Relaxed structures: KNbO3/LaScO3 on PbTiO3(001)

Each layer is strained to the substrate's lattice, and an alloy is one ordered cell. In a superlattice, the layers' middles were held while the interfaces relaxed.

A superlattice of the two layers (K11La13Nb11O72Sc13), relaxed in r2SCAN:
120
Lattice="5.564 0 0 0 5.564 0 0 0 49.1357" pbc="T T T"
Nb 5.52 0.018 0.038
O 0.13 0.014 1.948
K 5.561 2.77 2.019
K 2.813 5.549 2.017
O 2.684 2.789 2.073
O 4.162 1.375 3.984
Nb 2.841 2.775 3.967
O 4.156 4.196 3.984
O 1.363 1.391 4.059
O 1.356 4.167 4.057
Nb 0.07 5.558 4.08
O 5.545 0.001 6.027
K 0.01 2.781 6.041
K 2.799 5.563 6.039
O 2.791 2.783 6.056
Nb 0 0 8.041
O 1.39 1.392 8.04
O 4.172 1.39 8.042
Nb 2.782 2.782 8.041
O 1.392 4.174 8.04
O 4.174 4.172 8.042
O 0.001 0 10.051
K 2.782 0 10.051
K 0 2.782 10.051
O 2.781 2.782 10.051
Nb 0 0 12.061
O 1.39 1.392 12.062
O 4.172 1.39 12.06
Nb 2.782 2.782 12.061
O 1.392 4.174 12.062
O 4.174 4.172 12.06
K 2.782 0 14.071
O 5.563 0 14.071
K 0 2.782 14.071
O 2.783 2.782 14.071
Nb 0.064 0.006 16.079
O 1.357 1.402 16.058
O 4.139 1.387 16.103
Nb 2.837 2.789 16.078
O 1.348 4.158 16.06
O 4.131 4.191 16.1
O 0.049 0.004 18.091
K 2.779 0.019 18.059
K 0.009 2.791 18.064
O 2.696 2.787 18.089
O 4.041 1.269 20.013
O 4.284 4.065 19.991
Nb 5.524 0.089 20.115
Nb 2.803 2.89 20.11
O 1.339 1.434 20.249
O 1.518 4.309 20.281
O 2.987 2.714 22.028
O 5.259 5.545 22.043
K 0.033 2.882 22.208
La 2.743 0.219 22.301
O 1.261 1.543 23.947
O 1.779 4.493 23.891
Sc 2.78 2.782 24.245
Sc 0.061 5.519 24.235
O 3.949 1.101 24.466
O 4.442 3.917 24.684
La 2.862 5.373 26.243
O 0.493 0.1 26.296
La 5.535 2.567 26.277
O 2.313 2.903 26.291
O 3.917 1.116 27.918
O 4.468 3.885 27.946
Sc 2.803 2.784 28.36
Sc 0.008 5.557 28.357
O 1.137 1.658 28.774
O 1.673 4.44 28.78
La 2.723 0.207 30.428
O 3.294 2.648 30.435
La 0.071 2.989 30.422
O 5.063 5.435 30.433
O 1.123 1.661 32.081
O 1.659 4.443 32.081
Sc 0 0 32.506
Sc 2.782 2.782 32.506
O 3.905 1.121 32.931
O 4.441 3.903 32.931
O 0.505 0.13 34.585
La 5.501 2.574 34.585
O 2.277 2.912 34.585
La 2.845 5.356 34.585
O 3.905 1.121 36.238
O 4.441 3.903 36.238
Sc 0 0 36.663
Sc 2.782 2.782 36.663
O 1.123 1.661 37.088
O 1.659 4.443 37.088
La 2.719 0.208 38.742
O 3.287 2.652 38.742
La 0.063 2.99 38.742
O 5.059 5.434 38.742
O 1.12 1.662 40.395
O 1.658 4.445 40.395
Sc 5.558 0 40.806
Sc 2.784 2.782 40.807
O 3.901 1.119 41.237
O 4.441 3.902 41.238
O 0.489 0.127 42.877
La 5.503 2.571 42.887
O 2.283 2.91 42.875
La 2.833 5.354 42.884
O 3.869 1.085 44.578
O 4.468 3.867 44.585
Sc 2.758 2.778 44.942
Sc 0.011 5.559 44.94
O 1.078 1.694 45.324
O 1.692 4.48 45.321
La 2.753 0.179 47.005
O 3.186 2.685 46.995
La 5.559 2.95 47.012
O 5.151 5.48 47.01
O 1.208 1.496 48.675
O 1.499 4.367 48.664
O 4.031 1.182 49.112
Sc 2.781 2.815 49.104
O 4.412 4.013 49.113
